Relaxed structures: I4/m Ta4N5(001) on P4/mmm Ba2Nb5O9(001)

2 cells of Ta4N5(001) on 5 of Ba2Nb5O9(001), with [1-10] along [120]; the film is strained by −3.8% and −3.8% in the plane and +1.5% along its normal. The learned potential PET-MAD placed the film on the substrate, for up to three pairs of terminations. DFT then relaxed up to 6 Å on each side of the interface, with the rest of the substrate held and the rest of the film rigid, and the same atoms of each slab alone.

The strained slab of I4/m Ta4N5(001) alone (60 N and 48 Ta atoms), relaxed in r2SCAN+rVV10:
108
Lattice="4.1681 8.3361 0 -8.3361 4.1681 0 0 0 25.6" pbc="T T F"
N 0.005 4.169 7.065
N -2.079 10.421 7.064
N -2.131 2.11 7.319
N -4.11 4.143 7.317
N -8.304 4.223 7.321
N -6.273 6.199 7.317
N 2.142 6.228 7.317
N -2.053 6.307 7.321
N -0.021 8.283 7.317
N -4.215 8.362 7.318
Ta -0.103 2.064 7.526
Ta -6.137 4.191 7.525
Ta -2.102 4.278 7.526
Ta 0.115 6.275 7.525
Ta -6.223 8.227 7.525
Ta -2.188 8.316 7.526
Ta 0.029 10.311 7.525
Ta -4.187 10.531 7.526
Ta -2.038 2.005 9.545
Ta -4.204 4.248 9.543
Ta -2.158 6.21 9.548
Ta -6.168 6.295 9.545
Ta 2.048 6.332 9.543
Ta -4.122 8.257 9.544
Ta 4.094 8.294 9.548
Ta 0.084 8.379 9.545
N -4.211 2.142 9.571
N 0.061 2.131 9.569
N -6.303 4.122 9.57
N -2.03 4.111 9.57
N 2.041 4.226 9.571
N -0.052 6.207 9.57
N -4.163 6.253 9.622
N 2.089 8.336 9.622
N -2.023 8.383 9.569
N -4.114 10.363 9.57
N -0.012 0.055 11.749
Ta -0.052 2.153 11.712
Ta -6.19 4.1 11.714
Ta 2.021 4.11 11.713
N -4.109 4.182 11.748
Ta -2.011 4.227 11.71
N 0.005 4.168 11.706
N -6.23 6.197 11.746
Ta 0.062 6.184 11.714
N -2.096 6.307 11.749
N 2.143 6.266 11.748
N -4.217 8.324 11.75
N 0.022 8.281 11.746
Ta -2.136 8.405 11.712
N -2.079 10.421 11.706
Ta -0.063 10.362 11.712
Ta -4.095 10.479 11.71
N -2.133 2.072 11.75
Ta -2.023 2.029 13.914
N -4.192 2.132 13.875
N 0.054 2.116 13.876
N -6.295 4.14 13.879
N -2.052 4.122 13.874
Ta -4.22 4.221 13.912
N 2.06 4.217 13.875
Ta -2.132 6.198 13.907
N -0.043 6.224 13.879
Ta -6.192 6.308 13.902
N -4.161 6.252 13.873
Ta 2.032 6.305 13.912
Ta -4.107 8.281 13.914
N 2.091 8.336 13.873
Ta 4.12 8.283 13.907
N -2.03 8.368 13.876
Ta 0.06 8.392 13.902
N -4.136 10.374 13.874
N 0.007 4.166 15.997
N -2.077 10.418 15.997
N -2.108 1.998 16.057
Ta -0.019 2.142 16.063
Ta -6.227 4.104 16.061
Ta 2.031 4.148 16.06
Ta -2.021 4.186 16.059
N -4.135 4.253 16.056
N -6.17 6.224 16.053
Ta 0.025 6.188 16.061
N -2.163 6.279 16.057
N 2.117 6.337 16.056
N -4.192 8.25 16.057
N 0.082 8.308 16.053
Ta -2.103 8.394 16.063
N 4.089 8.363 16.057
Ta -4.105 10.438 16.059
Ta -0.053 10.4 16.06
Ta -1.995 2.101 18.07
Ta -4.247 4.15 18.071
Ta -2.061 6.166 18.071
Ta 2.005 6.234 18.071
Ta -6.264 6.334 18.068
Ta -4.079 8.354 18.07
Ta -0.012 8.418 18.068
Ta -4.145 12.418 18.071
N 0.047 2.047 18.309
N -4.128 2.119 18.308
N -2.116 4.127 18.315
N -6.283 4.203 18.309
N -0.031 6.287 18.309
N -2.037 8.299 18.309
N -6.212 8.372 18.308
N -4.2 10.379 18.315
N -4.163 6.25 18.534
N 2.089 8.334 18.534

The interface (10 Ba, 60 N, 25 Nb, 45 O and 48 Ta atoms), relaxed in r2SCAN+rVV10:
188
Lattice="4.1681 8.3361 0 -8.3361 4.1681 0 0 0 38.4" pbc="T T F"
O -4.167 2.089 7.302
O 0.001 2.089 7.302
O -6.254 4.17 7.3
O -2.086 4.17 7.3
O 2.082 4.17 7.3
O -4.167 6.257 7.302
O 0.001 6.257 7.302
O -2.086 8.338 7.3
O 2.082 8.338 7.3
O -4.167 10.425 7.302
Nb -2.077 2.091 7.417
Nb -6.245 6.259 7.417
Nb -2.078 6.259 7.417
Nb 2.091 6.259 7.417
Nb -2.078 10.427 7.417
Nb -4.167 2.083 9.356
Nb 0.001 2.083 9.356
Nb -6.249 4.161 9.357
Nb -2.081 4.161 9.357
Nb -4.167 6.251 9.356
Nb 0.001 6.251 9.356
Nb -6.249 8.329 9.357
Nb -2.081 8.329 9.357
Nb 2.087 8.329 9.357
Nb -4.167 10.419 9.356
O -8.334 4.167 9.463
O -4.166 4.167 9.463
O 0.002 4.167 9.463
O -4.166 8.335 9.463
O 0.002 8.335 9.463
Nb -2.082 2.085 11.415
Nb -6.25 6.253 11.415
Nb -2.082 6.253 11.415
Nb 2.086 6.253 11.415
Nb -2.082 10.421 11.415
O -4.168 2.084 11.527
O 0 2.084 11.527
O -6.252 4.168 11.527
O -2.084 4.168 11.527
O 2.084 4.168 11.527
O -4.168 6.252 11.527
O 0 6.252 11.527
O -2.084 8.336 11.527
O 2.084 8.336 11.527
O -4.168 10.42 11.527
Ba -4.156 4.164 13.379
Ba -0.009 4.174 13.379
Ba -4.162 8.347 13.379
Ba 0.001 8.337 13.428
Ba 4.164 8.327 13.379
O -6.25 6.254 13.477
O -2.108 2.077 13.564
O -2.057 6.262 13.564
O 2.077 6.279 13.564
O -2.075 10.396 13.563
Nb -6.251 6.253 15.449
Nb -2.12 2.067 15.534
O -0.022 2.078 15.468
O -6.243 4.146 15.468
O 2.078 4.193 15.469
O -4.144 6.261 15.469
Nb -2.045 6.272 15.535
Nb 2.068 6.29 15.534
Nb -2.064 10.384 15.533
O -2.082 4.17 15.562
O -0.004 6.271 15.58
O -2.065 8.343 15.58
O 2.068 8.332 15.58
O -4.167 10.421 15.562
O 0.006 10.404 15.579
Ba 0.051 4.112 17.235
Ba -8.278 4.219 17.235
Ba -4.215 4.227 17.235
Ba -4.224 8.286 17.236
O -6.251 6.253 17.326
O -2.057 2.033 17.69
O 2.032 6.228 17.69
O -2.109 6.308 17.691
Ba 0.001 8.336 17.749
O -2.028 10.449 17.69
Ta -2.136 2.071 19.736
N -2.083 4.171 19.668
Ta -2.028 6.27 19.741
Ta 2.066 6.309 19.737
N -4.167 10.422 19.669
Ta -2.064 10.37 19.732
N -4.172 2.113 19.885
N 0.008 6.23 19.882
N -2.113 8.335 19.886
N 2.115 8.343 19.883
N -0.007 2.023 19.996
N -6.188 4.161 19.997
N 2.022 4.179 19.997
N -4.16 6.318 19.995
Ta -0.016 4.072 20.236
Ta -8.235 4.155 20.236
Ta -4.15 4.27 20.236
Ta -4.268 8.354 20.236
N -2.023 2.088 22.037
N 2.084 6.194 22.041
N -2.144 6.254 22.037
N -2.081 10.483 22.041
N 0.001 8.339 22.094
Ta 0.052 2.097 22.228
N -4.08 4.131 22.199
Ta -6.262 4.224 22.225
N -0.085 4.21 22.199
Ta -4.22 6.244 22.227
N -6.252 6.255 22.192
Ta -0.076 6.341 22.187
Ta -6.239 8.285 22.224
Ta 2.002 8.262 22.195
N -4.127 8.429 22.198
Ta -1.999 8.415 22.196
Ta 0.079 10.337 22.189
N -4.206 12.416 22.198
Ta -2.146 2.142 24.24
Ta -2.02 6.199 24.238
Ta 2.142 6.321 24.244
Ta -2.139 10.357 24.245
Ta -0.08 4.128 24.282
Ta -4.086 4.215 24.283
N -2.083 4.171 24.323
Ta -4.208 8.419 24.281
N -4.167 10.423 24.324
Ta -4.126 12.427 24.28
N 0.029 2.043 24.389
N -6.208 4.192 24.389
N 2.042 4.151 24.389
N -4.194 6.299 24.39
N 0.063 6.28 24.359
N -2.051 8.275 24.361
N 2.054 8.403 24.362
N -0.061 10.399 24.361
N -2.034 2.119 26.472
Ta 0.056 2.142 26.497
N -4.14 4.125 26.469
Ta -6.308 4.223 26.507
N -0.028 4.219 26.471
Ta -4.22 6.201 26.503
N -2.131 6.227 26.474
N 2.112 6.209 26.469
N -6.249 6.255 26.469
Ta -0.056 6.307 26.507
Ta -6.195 8.284 26.509
N 0.003 8.339 26.469
Ta 2.032 8.285 26.503
N 4.121 8.311 26.474
N -4.118 8.371 26.472
Ta -2.027 8.394 26.497
Ta 0.057 10.368 26.509
N -2.112 10.471 26.471
N 0.078 2.058 28.649
N -2.081 4.169 28.592
N -2.006 8.31 28.649
N -4.165 10.421 28.592
Ta -2.107 2.144 28.658
Ta -4.108 4.189 28.654
Ta -0.057 4.151 28.655
N -6.223 4.255 28.652
Ta -2.063 6.191 28.657
N -4.25 6.282 28.652
N 0.029 6.34 28.652
Ta 2.143 6.273 28.654
N -6.28 8.253 28.652
Ta -4.191 8.396 28.658
N 2.002 8.366 28.652
N -0.028 10.337 28.652
Ta -2.141 10.403 28.655
Ta -4.147 12.443 28.657
Ta -4.083 2.104 30.665
Ta -0.016 2.168 30.663
Ta -6.335 4.152 30.667
Ta -4.149 6.169 30.666
Ta -0.083 6.236 30.667
Ta 2.103 8.253 30.666
Ta -6.167 8.356 30.665
Ta -2.1 8.421 30.663
N -0.035 0.038 30.904
N -2.041 2.05 30.904
N -4.204 4.13 30.91
N 0.036 4.206 30.904
N 2.048 6.214 30.91
N -2.119 6.29 30.904
N -4.125 8.302 30.904
N -2.048 10.458 30.904
N -6.251 6.253 31.13
N 0.001 8.337 31.13
